Relaxed crystal structures

NaAgSc2O4 (P-3m1), relaxed in r2SCAN+rVV10:
{"group": "P-3m1", "cell": {"a": 3.168, "c": 11.562}, "sites": [["Ag", "1a", 0, 0, 0], ["Na", "1b", 0, 0, 0.5], ["O", "2c", 0, 0, 0.1791], ["Sc", "2d", "1/3", "2/3", 0.2681], ["O", "2d", "2/3", "1/3", 0.3635]]}

KAgSc2O4 (P-3m1), relaxed in r2SCAN+rVV10:
{"group": "P-3m1", "cell": {"a": 3.197, "c": 12.264}, "sites": [["Ag", "1a", 0, 0, 0], ["K", "1b", 0, 0, 0.5], ["O", "2c", 0, 0, 0.1687], ["Sc", "2d", "1/3", "2/3", 0.2515], ["O", "2d", "2/3", "1/3", 0.3408]]}

AgSc2O4H (R-3m), relaxed in r2SCAN+rVV10:
{"group": "R-3m", "cell": {"a": 3.197, "c": 31.984}, "sites": [["Ag", "3a", 0, 0, 0], ["Sc", "6c", 0, 0, 0.2367], ["O", "6c", 0, 0, 0.0647], ["O", "6c", 0, 0, 0.4623], ["H", "3b", 0, 0, 0.5]]}

Ag2LuScO4 (R-3m), relaxed in r2SCAN+rVV10:
{"group": "R-3m", "cell": {"a": 3.286, "c": 37.264}, "sites": [["Sc", "3a", 0, 0, 0], ["Lu", "3b", 0, 0, 0.5], ["Ag", "6c", 0, 0, 0.2515], ["O", "6c", 0, 0, 0.1961], ["O", "6c", 0, 0, 0.3069]]}
